Relaxed point defects in Be2CuGaTe4 (I-4)

Each is one defect in a periodic cell, named by the atoms that it adds and removes. Nearby atoms may have rearranged, and its site needn't be the most stable one. Unless it was free, the lattice is the bulk crystal's, which may come from another functional.

Be in place of one Cu atom (Be33Cu15Ga16Te64, charge +1), relaxed in r2SCAN:
128
Lattice="0 -11.6853 -11.6419 -11.6853 0 -11.6419 11.6853 0 -11.6419" pbc="T T T"
Te 1.396 -10.158 -30.49
Be 2.919 -8.773 -29.08
Te -1.527 -10.287 -27.726
Te 4.272 -10.253 -27.689
Te 1.583 -7.266 -27.7
Be 2.921 -11.658 -26.207
Ga 0.045 -8.746 -26.17
Te 1.505 -10.35 -24.687
Te 7.341 -10.352 -24.702
Te -4.334 -10.344 -24.712
Te -1.504 -7.194 -24.706
Te 4.341 -7.181 -24.699
Te 1.498 -4.505 -24.702
Be 5.838 -11.684 -23.293
Cu -2.924 -8.766 -23.274
Cu 2.926 -8.759 -23.271
Cu 8.755 -8.763 -23.285
Be 0.003 -5.842 -23.29
Cu -2.919 -2.923 -23.281
Te -7.197 -10.2 -21.866
Te -1.343 -10.199 -21.871
Te 4.5 -10.201 -21.872
Te 10.345 -10.194 -21.886
Te -4.505 -7.331 -21.87
Te 1.339 -7.331 -21.872
Te 7.181 -7.332 -21.876
Te 4.505 -4.359 -21.876
Te -1.343 -4.347 -21.861
Te 1.34 -1.497 -21.887
Ga 2.918 -11.683 -20.364
Ga 8.742 -11.638 -20.385
Be -5.844 -8.768 -20.378
Be 0.001 -8.767 -20.383
Be 5.832 -8.756 -20.389
Be 11.657 -8.766 -20.382
Ga -2.917 -5.852 -20.361
Ga 2.93 -5.85 -20.378
Be 0.029 -2.924 -20.382
Ga 2.942 -0.051 -20.387
Te -4.419 -10.104 -18.877
Te 1.42 -10.105 -18.877
Te 7.249 -10.098 -18.873
Te -7.284 -7.44 -18.876
Te -1.421 -7.431 -18.876
Te 4.416 -7.425 -18.875
Te 10.259 -7.419 -18.882
Te 1.423 -4.27 -18.881
Te 7.268 -4.265 -18.875
Te -4.404 -4.25 -18.876
Te 4.434 -1.592 -18.874
Te -1.397 -1.531 -18.85
Be -2.921 -8.768 -17.467
Be 2.917 -8.767 -17.472
Be 8.769 -8.768 -17.499
Cu 0.001 -5.852 -17.457
Cu -5.845 -5.845 -17.464
Cu 5.841 -5.844 -17.451
Be 2.915 -2.921 -17.498
Be -0.001 -0.003 -17.467
Be -2.921 -2.916 -17.439
Te -1.58 -10.253 -16.054
Te 4.256 -10.252 -16.054
Te -4.266 -7.281 -16.057
Te 1.581 -7.281 -16.053
Te 7.436 -7.296 -16.054
Te -7.421 -4.407 -16.057
Te -1.586 -4.423 -16.056
Te 4.248 -4.392 -16.053
Te 10.104 -4.407 -16.053
Te 1.524 -1.402 -16.085
Te 7.428 -1.436 -16.055
Te -4.274 -1.436 -16.047
Ga -0.003 -8.767 -14.551
Ga 5.832 -8.767 -14.551
Be -2.931 -5.854 -14.561
Be -8.755 -5.835 -14.562
Be 2.919 -5.845 -14.569
Be 8.767 -5.842 -14.569
Ga -11.682 -2.921 -14.551
Ga 5.852 -2.919 -14.551
Be -2.923 -0.031 -14.565
Ga -5.836 -8.756 -14.538
Ga -5.851 -2.931 -14.537
Ga -0.049 -2.941 -14.527
Te 1.499 -10.348 -13.061
Te -1.5 -7.186 -13.059
Te 4.342 -7.18 -13.056
Te -4.344 -4.508 -13.058
Te 1.501 -4.495 -13.066
Te 7.342 -4.508 -13.057
Te -7.342 -1.337 -13.058
Te 4.332 -1.345 -13.069
Te 10.186 -1.341 -13.061
Te -1.508 -1.338 -13.042
Be -5.843 -5.845 -11.651
Be -5.839 -0.005 -11.65
Cu 2.917 -8.766 -11.639
Be -0.004 -5.848 -11.648
Be 5.842 -5.843 -11.647
Cu -8.757 -2.93 -11.644
Cu -2.929 -2.93 -11.63
Cu 2.919 -2.921 -11.632
Be -0.002 -0.001 -11.635
Te 1.343 -7.341 -10.219
Te -1.339 -4.358 -10.232
Te 4.503 -4.357 -10.229
Te -4.5 -1.488 -10.228
Te 1.341 -1.487 -10.229
Te 7.196 -1.488 -10.224
Ga -2.93 -5.838 -8.738
Ga 2.917 -5.835 -8.72
Be -5.833 -2.933 -8.748
Be -0.002 -2.92 -8.742
Be 5.843 -2.919 -8.737
Ga -2.919 -0.003 -8.721
Te 1.419 -4.257 -7.235
Te -1.422 -1.583 -7.236
Te 4.418 -1.585 -7.236
Cu -0.004 -5.836 -5.818
Be -2.918 -2.922 -5.831
Be 2.919 -2.92 -5.826
Cu -5.835 -0.001 -5.814
Cu -0.002 -0.002 -5.815
Cu 5.832 -0.002 -5.814
Te 1.579 -1.435 -4.412
Be -2.919 0.001 -2.925
Be 2.919 -0.004 -2.925
Be 0 -0.003 -0.021

One Cu vacancy (Be32Cu15Ga16Te64, charge -1), relaxed in r2SCAN:
127
Lattice="0 -11.6853 -11.6419 -11.6853 0 -11.6419 11.6853 0 -11.6419" pbc="T T T"
Ga 2.883 -11.639 -31.966
Be 0.037 -8.791 -31.995
Te 1.368 -10.15 -30.454
Be -2.897 -8.798 -29.067
Be 2.892 -8.78 -29.141
Cu -0.001 -5.851 -29.094
Te -1.515 -10.316 -27.751
Te 4.254 -10.251 -27.696
Te 1.575 -7.287 -27.686
Be -2.889 -11.651 -26.232
Ga -5.832 -8.761 -26.18
Ga -0.044 -8.8 -26.225
Ga 5.835 -8.773 -26.195
Be 2.914 -5.849 -26.206
Ga -0.004 -2.922 -26.18
Te -4.339 -10.35 -24.701
Te 1.495 -10.341 -24.707
Te 7.341 -10.345 -24.694
Te -1.496 -7.184 -24.7
Te 4.344 -7.183 -24.696
Te 1.498 -4.503 -24.692
Be -5.843 -11.679 -23.287
Cu -8.763 -8.764 -23.269
Cu -2.923 -8.764 -23.28
Cu 2.916 -8.769 -23.28
Cu 8.769 -8.77 -23.266
Be -0.006 -5.843 -23.286
Cu -2.923 -2.92 -23.267
Cu 2.914 -2.915 -23.266
Be 0 0.001 -23.27
Te -7.186 -10.203 -21.864
Te -1.34 -10.201 -21.875
Te 4.501 -10.199 -21.871
Te 10.341 -10.203 -21.856
Te -4.499 -7.328 -21.869
Te 1.344 -7.327 -21.87
Te 7.185 -7.328 -21.868
Te -1.339 -4.353 -21.866
Te 4.499 -4.357 -21.869
Te 1.344 -1.481 -21.855
Ga -2.922 -11.682 -20.369
Be -5.847 -8.761 -20.384
Be 0 -8.763 -20.385
Be 5.852 -8.772 -20.376
Ga -8.761 -5.851 -20.368
Ga 8.773 -5.851 -20.352
Ga -2.923 -5.833 -20.367
Ga 2.911 -5.832 -20.35
Be -0.036 -2.891 -20.351
Ga -2.882 -0.042 -20.323
Te -4.421 -10.103 -18.876
Te 1.424 -10.103 -18.875
Te 7.278 -10.107 -18.874
Te -7.266 -7.425 -18.874
Te -1.421 -7.423 -18.877
Te 4.422 -7.426 -18.876
Te 10.264 -7.437 -18.868
Te -4.418 -4.26 -18.872
Te 7.262 -4.259 -18.876
Te 1.42 -4.247 -18.866
Te 4.407 -1.577 -18.877
Te -1.367 -1.531 -18.812
Be -2.921 -8.762 -17.469
Be 2.925 -8.764 -17.463
Cu -5.843 -5.843 -17.459
Cu 0 -5.836 -17.452
Be -2.89 -2.904 -17.499
Cu -5.836 -0.001 -17.454
Cu 5.835 -0.001 -17.456
Cu 5.842 -5.843 -17.449
Be 2.899 -2.887 -17.425
Te 7.425 -7.28 -16.05
Te -4.252 -1.435 -16.054
Te 1.518 -1.369 -16.109
Te 4.268 -10.25 -16.045
Te -1.579 -10.249 -16.047
Te -4.261 -7.277 -16.048
Te 1.581 -7.277 -16.048
Te -7.423 -4.409 -16.047
Te -1.573 -4.396 -16.044
Te 4.261 -4.404 -16.05
Te 10.105 -4.409 -16.048
Te 7.419 -1.435 -16.047
Be -2.912 -5.835 -14.565
Be 2.925 -5.837 -14.558
Be 8.762 -5.846 -14.557
Ga -5.834 -2.912 -14.554
Ga 0.047 -2.883 -14.582
Be 2.892 -0.033 -14.59
Ga 0.005 -8.763 -14.538
Ga 5.833 -2.922 -14.539
Te -1.499 -7.182 -13.051
Te 4.345 -7.182 -13.052
Te -4.345 -4.504 -13.055
Te 1.496 -4.502 -13.059
Te 7.341 -4.501 -13.053
Te -7.341 -1.341 -13.051
Te -1.495 -1.344 -13.065
Te 4.34 -1.334 -13.058
Te 1.499 -10.348 -13.049
Te 10.187 -1.337 -13.048
Be 0.001 0 -11.663
Be -5.843 -5.843 -11.645
Be 0.006 -5.841 -11.646
Be 5.844 -5.842 -11.644
Cu -2.917 -2.917 -11.64
Cu 2.922 -2.923 -11.638
Be 5.844 -0.006 -11.644
Te 1.339 -7.331 -10.225
Te -1.344 -4.358 -10.23
Te 4.5 -4.357 -10.227
Te -4.501 -1.487 -10.23
Te 1.341 -1.486 -10.233
Te 7.188 -1.481 -10.219
Be -5.851 -2.913 -8.735
Be 0.002 -2.922 -8.744
Be 5.849 -2.923 -8.741
Ga 2.923 -0.004 -8.726
Te 1.421 -4.264 -7.235
Te -1.424 -1.583 -7.235
Te 4.422 -1.583 -7.233
Be -2.924 -2.922 -5.822
Be 2.921 -2.925 -5.826
Cu -0.001 -0.001 -5.812
Te 1.58 -1.437 -4.406
Be -2.922 -0.002 -2.916
Be 2.923 0.001 -2.915

Cu in place of one Be atom (Be31Cu17Ga16Te64, charge -1), relaxed in r2SCAN:
128
Lattice="0 -11.6853 -11.6419 -11.6853 0 -11.6419 11.6853 0 -11.6419" pbc="T T T"
Ga 2.917 -11.673 -31.959
Te 1.46 -10.137 -30.463
Be 2.935 -8.788 -29.11
Cu 0 -5.833 -29.082
Te -1.584 -10.246 -27.697
Te 4.274 -10.249 -27.684
Te 1.588 -7.282 -27.696
Be -2.918 -11.678 -26.202
Be 2.924 -11.684 -26.205
Ga 0.002 -8.763 -26.198
Ga 5.847 -8.776 -26.183
Te -4.351 -10.348 -24.695
Te 1.498 -10.346 -24.696
Te 7.339 -10.347 -24.699
Te -1.497 -7.183 -24.695
Te 4.352 -7.181 -24.694
Te 1.498 -4.501 -24.697
Be -5.849 -11.681 -23.276
Cu -8.754 -8.761 -23.283
Cu -2.924 -8.766 -23.275
Cu 2.924 -8.763 -23.276
Cu 8.755 -8.767 -23.284
Be 0 -5.84 -23.287
Be 5.85 -5.846 -23.276
Cu 2.912 -2.915 -23.263
Te -7.192 -10.203 -21.863
Te -1.341 -10.202 -21.868
Te 4.505 -10.199 -21.872
Te 10.314 -10.233 -21.919
Te -4.504 -7.33 -21.871
Te 1.343 -7.327 -21.868
Te 7.194 -7.324 -21.862
Te -1.341 -4.352 -21.869
Te 4.501 -4.356 -21.869
Te 1.344 -1.475 -21.856
Ga 8.778 -11.678 -20.409
Be -5.854 -8.763 -20.382
Be 0.001 -8.764 -20.381
Be 5.857 -8.764 -20.382
Ga -2.924 -5.839 -20.369
Ga 2.925 -5.839 -20.358
Be 0 -2.908 -20.378
Ga 8.769 -5.851 -20.317
Te -4.424 -10.101 -18.874
Te 1.425 -10.103 -18.875
Te 7.278 -10.106 -18.884
Te -7.275 -7.419 -18.886
Te -1.426 -7.425 -18.876
Te 4.424 -7.427 -18.876
Te -4.419 -4.259 -18.872
Te 1.421 -4.257 -18.873
Te 7.25 -4.244 -18.875
Te -1.428 -1.574 -18.878
Te 4.434 -1.599 -18.877
Te 10.225 -7.387 -18.821
Cu 5.849 -11.677 -17.46
Be -2.924 -8.764 -17.463
Be 2.925 -8.764 -17.463
Be 8.755 -8.739 -17.467
Cu -5.847 -5.847 -17.46
Cu -0.002 -5.841 -17.452
Cu 5.843 -5.84 -17.453
Be -2.917 -2.914 -17.472
Be 2.927 -2.918 -17.466
Be 8.759 -2.925 -17.465
Cu 5.842 -0.005 -17.454
Cu 0.004 -0.008 -17.442
Te 4.266 -10.251 -16.044
Te -1.579 -10.249 -16.046
Te -4.263 -7.275 -16.045
Te 1.579 -7.279 -16.047
Te 7.414 -7.277 -16.041
Te -7.421 -4.409 -16.047
Te -1.58 -4.401 -16.048
Te 4.259 -4.41 -16.047
Te 10.106 -4.406 -16.046
Te -4.262 -1.432 -16.048
Te 1.582 -1.437 -16.046
Te 7.425 -1.434 -16.047
Be 2.916 -11.681 -14.556
Be -8.765 -5.848 -14.559
Be -2.913 -5.843 -14.556
Be 2.921 -5.841 -14.558
Be 8.764 -5.843 -14.563
Ga 0 -8.762 -14.528
Ga 5.841 -8.749 -14.54
Ga -5.842 -2.92 -14.539
Ga 0.015 -2.92 -14.545
Ga 5.843 -2.922 -14.546
Ga 11.672 -2.921 -14.545
Te 4.347 -7.179 -13.056
Te 1.499 -4.494 -13.06
Te 7.342 -4.507 -13.058
Te -1.498 -1.341 -13.055
Te 4.344 -1.337 -13.057
Te 10.186 -1.348 -13.06
Te 1.495 -10.35 -13.045
Te -1.494 -7.176 -13.044
Te -4.34 -4.503 -13.049
Te -7.344 -1.338 -13.048
Be 0.025 -5.83 -11.641
Be 5.841 -5.838 -11.646
Cu -2.913 -2.927 -11.62
Cu 2.927 -2.921 -11.633
Cu 8.757 -2.922 -11.634
Be 0.002 -0.004 -11.645
Be 5.845 -0.005 -11.647
Be 11.661 -0.011 -11.642
Te 1.377 -7.292 -10.278
Te -1.342 -4.367 -10.213
Te 4.519 -4.342 -10.226
Te -4.501 -1.487 -10.226
Te 1.342 -1.492 -10.224
Te 7.169 -1.497 -10.226
Ga 2.91 -5.845 -8.767
Cu 0.001 -8.759 -8.728
Be -5.843 -2.921 -8.736
Be 0.002 -2.934 -8.734
Be 5.845 -2.92 -8.74
Ga -2.924 -0.003 -8.715
Ga 2.926 -0.002 -8.727
Te 1.432 -4.266 -7.231
Te -1.422 -1.586 -7.231
Te 4.422 -1.581 -7.231
Be 2.921 -2.925 -5.828
Cu 0 -0.002 -5.809
Te 1.582 -1.439 -4.405
Be -2.921 -0.002 -2.916

Be in place of one Ga atom (Be33Cu16Ga15Te64, charge -1), relaxed in r2SCAN:
128
Lattice="0 -11.6853 -11.6419 -11.6853 0 -11.6419 11.6853 0 -11.6419" pbc="T T T"
Ga 2.911 -11.674 -31.996
Te 1.414 -10.102 -30.503
Cu -0.029 -11.659 -29.062
Cu 5.836 -11.683 -29.091
Be -2.883 -8.797 -29.067
Be 2.883 -8.734 -29.066
Cu 0.028 -5.871 -29.064
Te 4.255 -10.251 -27.692
Te -1.507 -10.171 -27.603
Te 1.505 -7.359 -27.603
Be -2.879 -11.647 -26.225
Be 2.877 -11.641 -26.175
Ga -5.825 -8.766 -26.187
Be -0.001 -8.766 -26.204
Ga 5.825 -8.765 -26.187
Be -2.876 -5.891 -26.176
Be 2.879 -5.884 -26.226
Ga 0 -2.938 -26.188
Te 1.401 -10.262 -24.786
Te -1.402 -7.271 -24.786
Te -4.338 -10.347 -24.696
Te 7.337 -10.349 -24.699
Te 4.336 -7.185 -24.694
Te 1.498 -4.508 -24.696
Be -5.839 -11.684 -23.295
Be 0.026 -11.649 -23.332
Cu -8.765 -8.765 -23.275
Cu 2.89 -8.793 -23.311
Cu 8.761 -8.768 -23.274
Cu -2.892 -8.739 -23.312
Be -0.027 -5.884 -23.333
Be -5.836 -5.844 -23.288
Cu -2.923 -2.931 -23.276
Cu 2.915 -2.925 -23.28
Te -7.184 -10.202 -21.871
Te -1.343 -10.197 -21.883
Te 4.491 -10.195 -21.882
Te 10.342 -10.202 -21.867
Te -4.492 -7.337 -21.881
Te 1.341 -7.336 -21.883
Te 7.182 -7.331 -21.87
Te -1.337 -4.372 -21.883
Te 4.499 -4.359 -21.873
Te 1.34 -1.488 -21.869
Ga -2.911 -11.679 -20.375
Be -5.845 -8.756 -20.382
Be -0.001 -8.766 -20.396
Be 5.844 -8.775 -20.382
Be 11.685 -8.766 -20.372
Ga 2.909 -5.852 -20.375
Ga 8.773 -5.856 -20.356
Ga -8.761 -5.841 -20.355
Ga -2.924 -5.841 -20.378
Be -0.01 -2.927 -20.385
Ga -2.924 -0.005 -20.355
Te -4.422 -10.106 -18.878
Te 1.423 -10.106 -18.883
Te 7.276 -10.102 -18.867
Te -7.277 -7.43 -18.868
Te -1.425 -7.427 -18.883
Te 4.42 -7.427 -18.878
Te 10.269 -7.428 -18.863
Te -4.42 -4.262 -18.876
Te 1.422 -4.26 -18.876
Te 7.266 -4.264 -18.876
Te -1.419 -1.578 -18.869
Te 4.416 -1.584 -18.876
Be -2.924 -8.764 -17.471
Be 2.921 -8.769 -17.471
Cu -5.849 -5.844 -17.457
Cu -0.004 -5.845 -17.459
Be -2.921 -2.918 -17.469
Be 2.916 -2.919 -17.459
Be 8.767 -2.929 -17.46
Cu -5.838 -0.002 -17.457
Cu 5.845 -5.849 -17.45
Te -1.582 -10.253 -16.052
Te -4.266 -7.28 -16.05
Te 1.579 -7.28 -16.052
Te 7.43 -7.28 -16.052
Te 10.107 -4.419 -16.05
Te 4.265 -10.252 -16.05
Te -7.435 -4.421 -16.049
Te -1.58 -4.408 -16.049
Te 4.265 -4.408 -16.047
Te -4.251 -1.426 -16.05
Te 1.577 -1.427 -16.05
Te 7.419 -1.439 -16.048
Be -2.923 -5.844 -14.564
Be 2.923 -5.844 -14.561
Ga -5.843 -2.922 -14.563
Ga -0.001 -8.766 -14.546
Ga 0 -2.908 -14.545
Ga 5.843 -2.923 -14.524
Te 1.497 -10.349 -13.055
Te -1.5 -7.184 -13.054
Te 4.347 -7.185 -13.057
Te -4.347 -4.505 -13.059
Te 1.497 -4.505 -13.056
Te 7.353 -4.52 -13.061
Te -7.341 -1.342 -13.058
Te -1.5 -1.338 -13.053
Te 4.331 -1.328 -13.059
Te 10.186 -1.344 -13.056
Be -5.848 -5.848 -11.653
Be 0.002 -5.844 -11.644
Cu -2.92 -2.922 -11.639
Cu 2.92 -2.918 -11.633
Be 5.835 -0.003 -11.646
Be 11.681 -0.004 -11.644
Te 1.342 -7.33 -10.224
Te -1.342 -4.358 -10.229
Te 4.501 -4.358 -10.231
Te -4.502 -1.488 -10.23
Te 1.337 -1.475 -10.241
Te 7.184 -1.489 -10.23
Be -5.844 -2.923 -8.741
Be 0.009 -2.919 -8.744
Be 5.843 -2.923 -8.742
Ga 2.924 -0.004 -8.736
Te 1.418 -4.268 -7.228
Te -1.426 -1.588 -7.236
Te 4.419 -1.584 -7.235
Be 2.921 -2.928 -5.827
Cu -0.001 -0.003 -5.817
Te 1.579 -1.439 -4.409
Be -2.924 -0.004 -2.919
Be 2.922 -0.003 -2.923
